Relaxed surfaces of Bi2S (P-3m1)

Miller indices refer to the conventional cell with roughly a = 4.2 Å, c = 17.5 Å. A slab's termination, or an adsorbate's site, needn't be the most stable one. Unless it was free, the lattice is the bulk crystal's, which may come from another functional.

A (0001) slab (6 Bi and 3 S atoms), relaxed in r2SCAN+D4 with the first 4 atoms held:
9
Lattice="4.254 0 0 -2.127 3.6841 0 0 0 29.2925" pbc="T T F"
Bi 0 2.456 11.973
S 2.127 1.228 13.3
Bi 0 0 15.809
Bi 0 2.456 17.532
S 0 2.456 7.229
Bi 2.127 1.228 8.503
S 0 0 10.294
Bi 2.127 1.228 20.358
Bi 0 0 22.084

A (01-11) slab (18 Bi and 9 S atoms), relaxed in r2SCAN+D4 with the first 11 atoms held:
27
Lattice="4.254 0 0 -2.127 17.7281 0 0 0 25.2107" pbc="T T F"
S 0 3.479 10.773
S 0 15.014 10.834
Bi 2.127 6.188 11.453
Bi 2.127 16.568 11.759
Bi 0 8.129 12.296
S 2.127 0.766 12.605
Bi 2.127 11.13 12.914
Bi 0 2.691 13.452
Bi 0 13.071 13.757
S 2.127 4.245 14.377
S 2.127 15.78 14.437
S 2.127 14.169 7.667
Bi 0 4.506 8.326
Bi 0 15.618 8.27
Bi 2.127 6.665 8.486
S 0 0.025 9.34
Bi 0 9.69 9.431
Bi 2.127 1.813 9.882
Bi 2.127 11.735 9.852
Bi 0 17.446 15.328
Bi 0 7.524 15.359
Bi 2.127 9.569 15.779
S 0 1.506 15.871
Bi 0 12.594 16.725
Bi 2.127 3.641 16.941
Bi 2.127 14.753 16.885
S 0 5.09 17.543

A (10-11) slab (18 Bi and 9 S atoms), relaxed in r2SCAN+D4 with the first 9 atoms held:
27
Lattice="4.254 0 0 2.127 17.7281 0 0 0 24.7795" pbc="T T F"
Bi 2.127 14.016 10.834
Bi 4.254 10.009 11.238
Bi 2.127 5.322 11.498
S 4.254 0.927 11.819
S 4.254 15.431 12.39
S 2.127 12.207 12.96
Bi 4.254 7.812 13.282
Bi 2.127 3.126 13.542
Bi 2.127 16.847 13.946
Bi 2.127 10.491 6.861
Bi 4.254 12.591 7.182
S 2.127 1.831 8.461
S 2.127 16.064 9.003
Bi 4.254 5.916 9.347
Bi 2.127 8.742 9.425
Bi 4.254 2.926 9.742
S 4.254 12.562 9.761
Bi 4.254 17.428 10.205
Bi 4.254 13.435 14.575
S 2.127 0.572 15.018
Bi 2.127 10.209 15.037
Bi 4.254 4.393 15.354
Bi 2.127 7.218 15.433
S 2.127 14.799 15.776
S 4.254 11.304 16.318
Bi 2.127 0.544 17.598
Bi 4.254 2.643 17.919

A (10-13) slab (36 Bi and 18 S atoms), relaxed in r2SCAN+D4:
54
Lattice="4.254 0 0 2.127 20.5637 0 0 0 32.5376" pbc="T T F"
Bi 2.127 5.25 6.03
Bi 4.254 7.245 6.76
Bi 2.127 18.633 7.71
Bi 2.127 2.768 7.857
S 4.254 12.498 8.374
S 4.254 19.628 8.894
S 2.127 16.465 9.05
Bi 2.127 13.371 9.646
Bi 4.254 6.513 9.668
Bi 4.254 3.234 9.936
Bi 4.254 17.237 10.836
Bi 4.254 0.452 11.282
Bi 2.127 7.878 11.276
S 2.127 11.224 11.288
S 4.254 14.729 11.827
S 2.127 17.842 12.613
Bi 2.127 5.13 12.665
Bi 4.254 11.795 12.909
Bi 2.127 1.391 13.197
Bi 2.127 15.431 13.734
S 4.254 9.366 13.988
Bi 4.254 5.893 14.643
Bi 4.254 19.351 14.765
S 2.127 12.631 14.906
S 4.254 15.934 15.523
Bi 4.254 3.09 15.821
Bi 2.127 9.813 15.811
Bi 4.254 13.494 16.727
Bi 2.127 20.217 16.717
S 2.127 7.373 17.015
S 4.254 10.676 17.632
Bi 2.127 3.956 17.773
Bi 2.127 17.414 17.895
S 2.127 13.941 18.549
Bi 4.254 7.876 18.803
Bi 2.127 1.352 19.341
Bi 2.127 11.512 19.629
S 4.254 5.465 19.925
Bi 4.254 18.177 19.873
S 2.127 8.578 20.711
S 4.254 12.083 21.25
Bi 4.254 2.291 21.255
Bi 4.254 15.429 21.262
Bi 2.127 6.07 21.701
Bi 2.127 20.073 22.601
Bi 4.254 9.936 22.891
Bi 2.127 16.794 22.87
S 4.254 6.842 23.487
S 2.127 3.679 23.644
S 2.127 10.809 24.164
Bi 4.254 20.539 24.681
Bi 4.254 4.674 24.828
Bi 2.127 16.062 25.778
Bi 4.254 18.057 26.508

A (02-23) slab (36 Bi and 18 S atoms), relaxed in r2SCAN+D4 with the first 23 atoms held:
54
Lattice="4.254 0 0 -2.127 36.4007 0 0 0 26.3371" pbc="T T F"
S 0 33.882 11.005
Bi 2.127 20.76 11.32
Bi 0 8.416 11.387
Bi 2.127 11.463 11.705
Bi 2.127 35.519 11.772
S 0 22.397 12.087
S 2.127 1.119 12.423
Bi 0 13.478 12.352
Bi 2.127 25.16 12.495
S 2.127 16.241 12.76
Bi 0 3.119 13.075
Bi 0 27.175 13.142
Bi 0 17.878 13.527
Bi 2.127 30.222 13.46
S 2.127 4.756 13.842
Bi 0 32.237 14.107
S 2.127 19.878 14.178
Bi 0 7.519 14.25
S 2.127 35 14.515
Bi 0 21.878 14.83
Bi 2.127 9.534 14.897
Bi 0 12.581 15.215
Bi 2.127 0.237 15.282
Bi 0 4.515 7.525
Bi 2.127 6.668 7.717
S 2.127 32.769 7.943
Bi 0 9.673 8.447
Bi 0 34.276 8.406
Bi 2.127 11.754 8.677
S 0 0.083 9.287
Bi 0 23.166 9.545
Bi 2.127 25.346 9.49
Bi 2.127 1.977 9.608
S 0 15.134 9.705
S 0 3.785 10.014
Bi 2.127 16.696 10.124
Bi 0 28.45 10.149
Bi 2.127 30.535 10.355
Bi 2.127 6.368 10.72
S 0 18.876 10.894
S 0 2.164 15.516
S 2.127 23.574 15.48
Bi 2.127 14.614 15.618
S 0 17.246 16.223
Bi 0 26.852 16.247
Bi 2.127 4.348 16.44
Bi 2.127 28.931 16.47
Bi 2.127 18.919 16.805
S 0 5.885 16.854
Bi 2.127 34.154 17.049
Bi 0 31.988 17.101
S 0 20.897 17.281
Bi 2.127 23.127 18.085
S 0 24.628 18.581

A (0 1 -1 11) slab (48 Bi and 24 S atoms), relaxed in r2SCAN+D4 with the first 36 atoms held:
72
Lattice="4.254 0 0 -2.127 44.0791 0 0 0 28.9054" pbc="T T F"
Bi 2.127 14.802 11.578
Bi 2.127 3.988 11.878
Bi 2.127 25.343 11.916
S 0 37.37 11.904
S 2.127 30.531 12.279
Bi 2.127 35.719 12.641
Bi 0 12.995 12.679
S 0 23.692 12.653
Bi 0 2.181 12.979
Bi 0 18.189 13.027
Bi 0 7.375 13.327
Bi 0 28.73 13.366
S 2.127 40.757 13.353
S 0 33.918 13.728
Bi 2.127 16.382 14.129
S 2.127 27.079 14.103
Bi 0 39.106 14.09
Bi 2.127 5.568 14.429
Bi 2.127 21.576 14.477
S 2.127 0.065 14.803
Bi 2.127 10.762 14.777
Bi 2.127 32.117 14.815
S 2.127 37.305 15.177
Bi 2.127 42.493 15.54
Bi 0 19.769 15.578
S 0 30.466 15.552
Bi 0 8.955 15.878
Bi 0 24.963 15.926
Bi 0 14.149 16.226
S 0 3.452 16.252
Bi 0 35.504 16.264
S 0 40.692 16.627
Bi 2.127 1.801 16.989
Bi 2.127 23.156 17.027
S 2.127 33.853 17.002
Bi 2.127 12.342 17.327
Bi 0 4.285 7.528
S 2.127 27.448 7.603
Bi 0 25.868 8.433
Bi 2.127 8.044 8.58
Bi 2.127 2.735 8.965
S 0 30.723 8.952
S 2.127 24.058 9.432
Bi 2.127 29.2 9.669
Bi 0 6.295 9.77
Bi 0 11.472 10.087
S 2.127 34.021 10.461
Bi 0 0.25 10.618
Bi 0 22.114 10.583
S 0 27.073 10.76
Bi 2.127 9.635 11.141
Bi 0 32.446 11.2
Bi 0 42.481 11.483
S 2.127 20.763 11.589
S 2.127 6.381 17.317
Bi 2.127 28.742 17.422
Bi 2.127 38.777 17.706
Bi 2.127 17.509 17.765
S 0 0.071 18.145
Bi 0 5.031 18.323
Bi 0 26.894 18.288
S 0 37.203 18.444
Bi 0 15.672 18.818
Bi 0 20.849 19.136
Bi 0 42.023 19.237
S 2.127 3.086 19.473
Bi 2.127 24.409 19.94
S 2.127 40.5 19.953
Bi 2.127 19.1 20.325
Bi 0 1.277 20.472
S 0 43.775 21.302
Bi 0 22.859 21.377

A (02-23) slab (36 Bi and 18 S atoms), relaxed in r2SCAN+D4 with the first 22 atoms held:
54
Lattice="4.254 0 0 -2.127 36.4007 0 0 0 26.0725" pbc="T T F"
Bi 2.127 2 11.055
Bi 2.127 26.057 11.122
Bi 0 29.104 11.44
Bi 2.127 16.759 11.507
S 0 3.638 11.822
Bi 2.127 31.119 12.087
Bi 2.127 6.401 12.231
S 0 18.76 12.159
S 0 33.882 12.495
Bi 2.127 20.76 12.81
Bi 0 8.416 12.877
Bi 2.127 11.463 13.195
Bi 2.127 35.519 13.262
S 0 22.397 13.577
Bi 0 13.478 13.842
S 2.127 1.119 13.914
Bi 2.127 25.16 13.986
S 2.127 16.241 14.25
Bi 0 3.119 14.565
Bi 0 27.175 14.632
Bi 0 17.878 15.017
Bi 2.127 30.222 14.95
S 2.127 14.081 7.738
Bi 0 15.573 8.239
Bi 2.127 27.144 8.209
Bi 0 29.297 8.42
S 2.127 17.831 9.083
Bi 2.127 6.592 9.228
Bi 0 4.413 9.279
Bi 0 19.802 9.558
S 2.127 32.676 9.612
Bi 0 24.433 9.813
Bi 0 9.695 9.876
Bi 0 34.32 9.944
Bi 2.127 11.778 10.089
S 2.127 21.503 10.191
S 0 0.095 10.567
S 0 15.084 10.835
S 2.127 4.794 15.238
S 2.127 19.783 15.505
S 2.127 34.776 15.882
Bi 0 8.101 15.983
Bi 0 21.959 16.129
Bi 2.127 10.183 16.196
Bi 0 31.846 16.259
Bi 2.127 0.076 16.514
S 2.127 23.603 16.46
Bi 0 13.286 16.844
Bi 2.127 15.465 16.794
S 0 2.048 16.99
Bi 0 26.982 17.653
Bi 2.127 4.305 17.833
Bi 2.127 29.134 17.864
S 0 5.797 18.335

A (0 1 -1 11) slab (48 Bi and 24 S atoms), relaxed in r2SCAN+D4 with the first 34 atoms held:
72
Lattice="4.254 0 0 -2.127 44.0791 0 0 0 28.2537" pbc="T T F"
Bi 0 1.586 11.591
S 2.127 13.613 11.578
Bi 2.127 24.31 11.552
S 0 6.774 11.953
Bi 0 11.962 12.315
S 0 44.014 12.328
Bi 0 33.317 12.354
Bi 0 22.503 12.653
Bi 0 38.511 12.701
Bi 2.127 4.973 13.04
S 0 17 13.027
Bi 0 27.697 13.001
S 2.127 10.161 13.402
S 0 3.322 13.777
Bi 2.127 15.349 13.764
Bi 2.127 36.704 13.803
Bi 2.127 25.89 14.103
Bi 2.127 41.898 14.151
Bi 0 8.36 14.489
S 2.127 20.387 14.477
Bi 2.127 31.084 14.451
S 0 13.548 14.852
S 2.127 6.709 15.226
Bi 0 18.736 15.214
Bi 0 40.091 15.252
Bi 2.127 1.206 15.6
Bi 0 29.277 15.552
Bi 2.127 11.747 15.939
S 0 23.774 15.926
Bi 0 34.471 15.9
S 2.127 16.935 16.301
S 0 10.096 16.676
Bi 2.127 22.123 16.663
Bi 2.127 43.478 16.702
S 0 3.81 7.229
Bi 2.127 2.181 8.073
S 2.127 7.007 8.606
Bi 2.127 27.883 8.57
Bi 2.127 17.398 8.847
S 0 0.464 9.062
Bi 0 25.916 9.222
Bi 0 5.44 9.306
Bi 0 31.567 9.886
S 0 10.27 10.134
Bi 0 20.959 10.07
Bi 0 15.817 10.205
Bi 0 42.455 10.18
S 2.127 3.387 10.415
Bi 2.127 8.662 10.841
S 2.127 41.021 10.898
Bi 2.127 29.741 10.981
Bi 2.127 35.114 11.241
Bi 2.127 19.222 11.288
Bi 0 4.487 16.966
Bi 2.127 32.674 17.013
Bi 2.127 38.047 17.273
Bi 0 15.047 17.413
S 2.127 26.767 17.355
S 0 20.322 17.839
Bi 2.127 7.892 18.048
S 2.127 13.439 18.119
Bi 0 25.333 18.073
Bi 2.127 2.75 18.183
Bi 0 36.221 18.368
Bi 2.127 18.269 18.948
Bi 0 41.872 19.031
S 2.127 23.245 19.192
Bi 0 6.31 19.407
S 0 16.702 19.648
Bi 2.127 39.905 19.684
Bi 0 21.528 20.181
S 2.127 19.899 21.025

A (11-22) slab (60 Bi and 30 S atoms), relaxed in r2SCAN+D4 with the first 36 atoms held:
90
Lattice="14.7362 0 0 0 17.8553 0 0 0 24.7887" pbc="T T F"
Bi 3.684 4.877 10.617
Bi 11.052 4.877 10.617
S 2.456 13.894 10.638
S 9.824 13.894 10.638
Bi 6.14 6.551 11.027
Bi 13.508 6.551 11.027
Bi 4.912 15.183 10.955
Bi 12.28 15.183 10.955
S 0 16.842 11.361
S 7.368 16.842 11.361
Bi 1.228 9.277 11.696
Bi 8.596 9.277 11.696
Bi 2.456 0.645 11.768
Bi 9.824 0.645 11.768
S 4.912 1.934 12.085
S 12.28 1.934 12.085
Bi 3.684 10.951 12.106
Bi 11.052 10.951 12.106
Bi 0 4.371 12.682
Bi 7.368 4.371 12.682
S 6.14 13.387 12.704
S 13.508 13.387 12.704
Bi 1.228 14.676 13.02
Bi 8.596 14.676 13.02
Bi 2.456 6.044 13.093
Bi 9.824 6.044 13.093
S 3.684 16.335 13.427
S 11.052 16.335 13.427
Bi 6.14 0.138 13.834
Bi 13.508 0.138 13.834
Bi 4.912 8.77 13.762
Bi 12.28 8.77 13.762
S 1.228 1.427 14.15
S 8.596 1.427 14.15
Bi 0 10.444 14.172
Bi 7.368 10.444 14.172
Bi 7.062 9.338 7.352
S 0.132 0.182 7.57
Bi 2.242 11.246 7.762
Bi 1.671 2.475 7.915
Bi 9.453 11.178 7.853
Bi 9.774 1.666 8.012
S 11.954 2.914 8.109
Bi 14.68 5.287 8.241
Bi 7.446 6.476 8.23
Bi 2.715 6.52 8.258
S 4.417 3.075 8.351
Bi 0.638 8.808 8.414
S 13.572 14.354 8.846
S 6.172 14.23 8.898
Bi 0.963 15.894 9.054
Bi 12.029 10.021 9.33
Bi 8.349 15.579 9.261
S 10.921 17.458 9.266
Bi 9.997 7.392 9.402
Bi 4.33 9.663 9.378
S 3.642 17.36 9.518
Bi 13.284 1.097 9.589
Bi 5.64 1.264 9.625
Bi 7.221 11.295 9.899
Bi 0.057 11.671 9.935
S 8.611 2.516 10.129
S 1.068 2.507 10.398
S 9.984 12.814 14.39
S 2.442 12.806 14.66
Bi 10.995 3.65 14.854
Bi 3.831 4.026 14.889
Bi 5.413 14.058 15.163
Bi 12.504 14.224 15.2
S 7.41 15.817 15.271
Bi 6.722 5.659 15.411
Bi 1.055 7.929 15.387
Bi 13.759 5.301 15.459
S 0.131 15.719 15.523
Bi 2.704 17.598 15.528
Bi 10.089 17.283 15.735
S 12.216 0.968 15.942
S 4.88 1.092 15.89
Bi 10.414 6.513 16.375
S 6.635 12.247 16.438
Bi 8.337 8.801 16.53
Bi 11.108 10.034 16.548
Bi 3.606 8.845 16.558
S 13.834 12.408 16.68
Bi 1.278 13.656 16.777
Bi 1.599 4.143 16.935
Bi 9.381 12.847 16.874
Bi 8.81 4.076 17.027
S 10.92 15.14 17.219
Bi 3.99 5.984 17.437

A (13-42) slab (66 Bi and 33 S atoms), relaxed in r2SCAN+D4 with the first 36 atoms held:
99
Lattice="15.338 0 0 7.0791 17.4611 0 0 0 25.4304" pbc="T T F"
Bi 14.158 5.984 10.814
Bi 5.309 2.135 10.925
Bi 18.877 16.164 10.986
Bi 10.029 12.314 11.097
Bi 16.518 7.775 11.289
S 7.669 3.532 11.446
S 14.158 0.478 11.463
S 12.388 14.885 11.48
Bi 18.877 10.642 11.637
Bi 10.029 6.104 11.829
Bi 1.18 2.254 11.94
Bi 14.748 16.283 12.001
Bi 5.899 12.434 12.112
Bi 12.388 7.895 12.304
S 10.029 0.598 12.478
S 3.54 3.652 12.461
S 8.259 15.005 12.495
Bi 14.748 10.762 12.652
Bi 5.899 6.223 12.844
Bi 12.388 2.374 12.954
Bi 10.619 16.403 13.016
Bi 17.108 12.553 13.127
Bi 8.259 8.015 13.319
S 5.899 0.717 13.493
S 14.748 3.772 13.476
S 19.467 15.125 13.509
Bi 10.619 10.882 13.667
Bi 17.108 6.343 13.858
Bi 8.259 2.493 13.969
Bi 21.827 16.522 14.031
Bi 12.978 12.673 14.141
Bi 4.129 8.134 14.333
S 1.77 0.837 14.507
S 10.619 3.891 14.49
S 15.338 15.244 14.524
Bi 6.489 11.001 14.681
Bi 16.924 7.292 7.251
Bi 4.906 9.133 7.447
S 9.141 3.161 7.497
S 15.335 0.035 7.739
Bi 15.119 9.685 7.687
S 13.499 14.248 7.839
Bi 11.126 4.725 7.94
Bi 13.964 6.924 7.897
Bi 6.466 11.617 8.018
Bi 2.294 1.783 8.241
Bi 15.604 15.629 8.243
S 11.354 0.107 8.621
S 4.6 3.143 8.675
Bi 18.847 11.464 8.667
S 9.543 14.298 8.726
Bi 13.684 1.555 8.987
Bi 11.689 15.709 9.04
Bi 9.429 7.086 9.056
Bi 7.154 5.107 9.186
S 7.285 0.069 9.509
S 15.98 3.344 9.486
Bi 2.81 5.879 9.644
Bi 9.631 1.868 9.751
Bi 11.677 10.038 9.916
Bi 14.22 11.651 9.851
S 20.718 14.433 9.938
Bi 7.641 15.836 9.912
Bi 5.374 7.478 10.058
S 11.691 3.615 10.238
S 2.848 0.425 10.391
S 16.442 14.648 10.522
Bi 7.644 10.474 10.615
S 12.905 1.029 15.132
Bi 3.78 2.544 15.149
Bi 17.856 16.714 15.113
S 11.318 15.172 15.197
S 6.724 4.228 15.3
Bi 8.879 12.713 15.4
Bi 12.88 6.716 15.454
Bi 15.567 8.11 15.741
Bi 17.408 11.449 15.915
Bi 13.612 17.036 15.903
Bi 14.968 2.666 16.103
S 8.717 1.102 16.256
Bi 11.124 9.156 16.325
Bi 8.425 7.762 16.358
S 7.023 15.442 16.367
Bi 20.082 12.686 16.57
S 2.028 3.996 16.702
Bi 15.876 13.943 16.828
Bi 10.871 3.125 16.906
S 13.235 4.438 17.087
Bi 13.509 12.083 17.067
Bi 4.659 7.247 17.167
Bi 10.007 16.215 17.152
S 4.532 0.886 17.25
Bi 8.227 4.874 17.314
S 18.804 16.057 17.499
Bi 5.908 10.055 17.622
Bi 17.083 6.409 17.777
Bi 21.107 17.071 17.935
Bi 9.598 11.415 18.039
Bi 11.48 13.749 18.641

A (01-15) slab (30 Bi and 15 S atoms), relaxed in r2SCAN+D4 with the first 19 atoms held:
45
Lattice="4.254 0 0 -2.127 25.2987 0 0 0 28.6267" pbc="T T F"
Bi 0 3.8 11.783
Bi 0 13.451 12.281
Bi 2.127 11.376 12.694
S 2.127 1.186 12.768
Bi 2.127 24.681 12.893
S 0 22.616 13.295
Bi 2.127 20.551 13.696
S 0 18.748 13.821
Bi 0 8.558 13.895
Bi 2.127 6.482 14.309
Bi 2.127 16.134 14.806
Bi 0 14.058 15.219
S 0 3.869 15.293
Bi 2.127 2.065 15.418
S 0 0 15.82
Bi 0 23.234 16.222
S 2.127 21.43 16.346
Bi 2.127 11.24 16.421
Bi 0 9.165 16.834
Bi 0 7.623 7.442
Bi 2.127 5.605 7.943
Bi 0 2.785 8.931
Bi 2.127 0.866 9.746
Bi 2.127 10.702 9.748
Bi 0 8.669 10.305
S 2.127 23.735 10.334
Bi 0 21.978 10.644
S 2.127 20.04 10.957
Bi 2.127 5.841 11.211
Bi 0 17.819 11.298
S 2.127 16.238 11.712
Bi 0 18.972 16.958
S 2.127 6.403 17.821
Bi 2.127 17.065 17.76
Bi 0 4.594 18.071
S 2.127 2.553 18.524
Bi 0 14.258 18.662
Bi 0 0.322 18.785
S 0 23.888 18.856
Bi 2.127 12.262 19.275
S 0 8.806 20.047
Bi 2.127 7.233 20.332
S 0 4.879 20.789
Bi 2.127 2.905 21.147
S 0 1.081 21.324

A (0 1 -1 12) slab (48 Bi and 24 S atoms), relaxed in r2SCAN+D4 with the first 34 atoms held:
72
Lattice="4.254 0 0 0 47.4882 0 0 0 27.7343" pbc="T T F"
Bi 0 33.402 11.44
Bi 0 1.663 11.645
Bi 0 38.604 11.629
S 0 6.859 11.849
Bi 0 12.056 12.053
Bi 0 22.602 12.07
Bi 0 27.805 12.259
S 2.127 0.035 12.433
S 0 17.113 12.611
Bi 2.127 36.832 12.785
Bi 2.127 5.092 12.991
Bi 2.127 42.034 12.974
S 2.127 10.289 13.195
Bi 2.127 15.485 13.398
Bi 2.127 26.032 13.415
Bi 2.127 31.234 13.604
S 0 3.465 13.778
S 2.127 20.543 13.956
Bi 0 40.262 14.13
Bi 0 8.522 14.336
Bi 0 45.464 14.32
S 0 13.719 14.54
Bi 0 18.915 14.744
Bi 0 29.462 14.76
Bi 0 34.664 14.949
S 2.127 6.894 15.123
S 0 23.973 15.302
Bi 2.127 43.691 15.476
Bi 2.127 1.405 15.665
Bi 2.127 11.952 15.681
S 2.127 17.148 15.885
Bi 2.127 22.345 16.089
Bi 2.127 32.891 16.105
Bi 2.127 38.093 16.295
S 0 3.743 7.221
Bi 2.127 27.86 7.812
Bi 2.127 2.161 8.111
Bi 2.127 17.374 8.439
S 2.127 6.993 8.505
Bi 0 25.901 8.498
Bi 0 31.572 9.028
S 0 0.472 9.181
Bi 0 5.462 9.258
Bi 0 20.984 9.538
Bi 0 15.834 9.844
S 0 10.298 9.919
Bi 2.127 29.776 10.176
Bi 2.127 35.161 10.267
Bi 2.127 45.893 10.34
S 2.127 3.425 10.436
Bi 2.127 8.733 10.693
Bi 2.127 19.286 10.81
Bi 2.127 24.428 10.874
S 0 44.491 11.117
S 2.127 13.646 11.273
S 0 10.341 16.429
Bi 0 4.728 16.62
S 2.127 27.008 16.632
Bi 0 47.138 16.873
Bi 0 15.287 17.057
S 0 20.581 17.317
Bi 0 25.598 17.398
Bi 0 36.335 17.458
Bi 0 41.965 17.742
S 2.127 13.718 17.819
Bi 2.127 3.243 18.093
Bi 2.127 18.559 18.49
S 2.127 23.544 18.581
Bi 2.127 40.079 18.586
S 0 17.019 19.24
Bi 0 21.858 19.622
S 2.127 20.254 20.514

A (0 1 -1 10) slab (42 Bi and 21 S atoms), relaxed in r2SCAN+D4 with the first 27 atoms held:
63
Lattice="4.254 0 0 0 40.7179 0 0 0 27.2741" pbc="T T F"
Bi 0 1.495 11.521
Bi 2.127 19.027 11.759
Bi 2.127 29.845 11.844
S 2.127 13.515 11.937
S 0 6.667 12.068
S 2.127 40.536 12.199
Bi 2.127 24.206 12.292
Bi 2.127 35.024 12.377
Bi 0 11.838 12.615
Bi 2.127 4.828 13.09
Bi 0 22.361 13.328
Bi 0 33.179 13.413
S 0 16.848 13.506
S 2.127 10 13.637
S 0 3.152 13.768
Bi 0 27.539 13.861
Bi 0 38.357 13.946
Bi 2.127 15.171 14.184
Bi 0 8.161 14.659
Bi 2.127 25.694 14.897
Bi 2.127 36.512 14.982
S 2.127 20.181 15.075
S 0 13.333 15.206
S 2.127 6.485 15.337
Bi 2.127 30.872 15.43
Bi 2.127 0.972 15.515
Bi 0 18.505 15.753
S 0 3.868 7.242
Bi 2.127 2.208 8.027
S 2.127 7.009 8.728
S 0 0.46 8.955
Bi 2.127 17.354 9.214
Bi 0 5.421 9.376
Bi 2.127 28.01 9.429
Bi 2.127 39.051 10.002
Bi 0 26.078 10.155
S 2.127 3.332 10.409
S 0 10.214 10.367
Bi 0 15.77 10.577
Bi 0 20.86 10.67
S 0 37.596 10.674
Bi 0 31.673 10.801
Bi 2.127 8.589 11.015
Bi 2.127 11.487 16.219
Bi 0 29.04 16.485
S 0 23.128 16.582
Bi 0 39.792 16.585
S 0 9.862 16.893
S 2.127 16.679 16.852
Bi 0 34.401 16.921
Bi 0 4.202 16.99
Bi 2.127 21.68 17.265
Bi 0 14.603 17.894
Bi 2.127 32.546 17.956
Bi 2.127 2.422 18.146
Bi 2.127 7.581 18.186
S 0 19.542 18.294
S 2.127 13.011 18.531
Bi 2.127 38.166 18.855
Bi 2.127 17.807 19.252
Bi 0 36.167 19.406
Bi 0 5.951 19.485
S 0 16.156 20.039

A (12-33) slab (48 Bi and 24 S atoms), relaxed in r2SCAN+D4 with the first 27 atoms held:
72
Lattice="11.255 0 0 -0.8039 17.8372 0 0 0 25.2856" pbc="T T F"
Bi 4.02 10.989 11.239
S 8.843 15.321 11.151
S 3.216 0.652 11.342
Bi 6.431 12.774 11.287
Bi 0 16.72 11.291
Bi 5.627 2.421 11.394
Bi 10.451 6.368 11.398
Bi 1.608 8.152 11.445
S 8.039 3.82 11.534
S 4.824 15.647 12.504
Bi 0 11.315 12.593
Bi 2.412 13.1 12.641
Bi 7.235 17.046 12.645
S 10.451 0.978 12.696
Bi 1.608 2.747 12.747
Bi 6.431 6.694 12.752
Bi 8.843 8.478 12.799
S 4.02 4.146 12.888
Bi 7.235 11.642 13.947
S 0.804 15.973 13.858
S 6.431 1.304 14.05
Bi 9.647 13.426 13.994
Bi 3.216 17.372 13.999
Bi 8.843 3.073 14.101
Bi 2.412 7.02 14.105
S 0 4.472 14.242
Bi 4.824 8.804 14.153
Bi 2.522 7.936 7.389
Bi 6.593 1.434 7.524
S 8.867 2.692 7.583
Bi 0.916 5.444 7.596
S 3.134 17.445 7.59
Bi 9.526 12.882 7.893
Bi 1.13 14.016 7.924
Bi 3.082 11.67 8.372
S 5.029 3.132 8.632
Bi 9.809 7.1 8.58
S 5.85 14.565 8.565
Bi 8.21 15.599 8.617
Bi 0.683 9.921 8.705
Bi 2.622 1.437 8.802
S -0.556 17.826 8.876
Bi 7.512 5.155 9.16
Bi 4.232 16.282 9.755
S 7.027 0.352 9.921
Bi 9.851 1.911 9.946
Bi 3.145 6.057 9.855
Bi 5.872 7.625 9.897
Bi 8.834 11.116 10.227
S 0.677 3.518 10.326
S 1.623 14.838 10.293
S 7.749 16.292 15.141
Bi 0.884 9.425 15.176
Bi 4.698 3.525 15.429
S 2.122 1.64 15.492
Bi 9.794 7.57 15.487
Bi 2.937 12.172 15.579
Bi 5.688 13.666 15.558
Bi 10.223 17.71 15.598
S 6.809 5.081 15.676
S 4.076 16.497 16.273
S 9.512 1.977 16.422
Bi 1.14 14.715 16.376
Bi 7.06 0.049 16.541
Bi 0.87 3.594 16.545
S 3.026 5.115 16.604
Bi 5.687 7.273 16.677
Bi 10.343 12.472 16.738
Bi 8.07 8.957 17.508
Bi 6.143 11.326 17.652
S -0.595 16.541 17.732
Bi 7.802 13.791 17.873

A (01-17) slab (30 Bi and 15 S atoms), relaxed in r2SCAN+D4 with the first 18 atoms held:
45
Lattice="4.254 0 0 -2.127 31.0766 0 0 0 25.398" pbc="T T F"
S 0 21.905 10.853
Bi 0 12.697 11.341
Bi 2.127 19.933 11.585
Bi 2.127 5.074 11.674
S 2.127 28.694 11.76
S 0 18.173 12.001
Bi 2.127 10.717 12.086
Bi 0 26.934 12.176
Bi 0 3.093 12.419
S 2.127 24.962 12.908
Bi 2.127 15.755 13.397
Bi 0 22.99 13.64
Bi 0 8.131 13.73
S 2.127 0.675 13.816
Bi 0 13.774 14.142
S 2.127 21.231 14.056
Bi 2.127 29.992 14.232
Bi 2.127 6.151 14.475
Bi 0 30.669 6.679
Bi 0 6.159 7.378
Bi 2.127 4.025 7.55
S 2.127 22.901 7.753
Bi 2.127 28.98 7.983
Bi 0 21.145 8.328
S 2.127 19.267 8.888
Bi 2.127 9.467 9.317
Bi 0 2.313 9.484
Bi 0 17 9.604
S 0 25.835 9.707
Bi 0 31.052 9.673
Bi 0 7.488 10.104
Bi 2.127 24.121 10.097
S 2.127 15.497 10.167
S 0 28.02 15.082
Bi 0 18.736 15.243
S 0 3.348 15.7
Bi 2.127 25.814 15.754
Bi 2.127 11.58 15.975
S 0 24.114 16.11
Bi 2.127 1.821 16.19
Bi 2.127 16.932 16.251
Bi 0 9.56 16.399
S 2.127 30.645 16.941
Bi 0 28.784 17.573
S 2.127 27.01 18.104
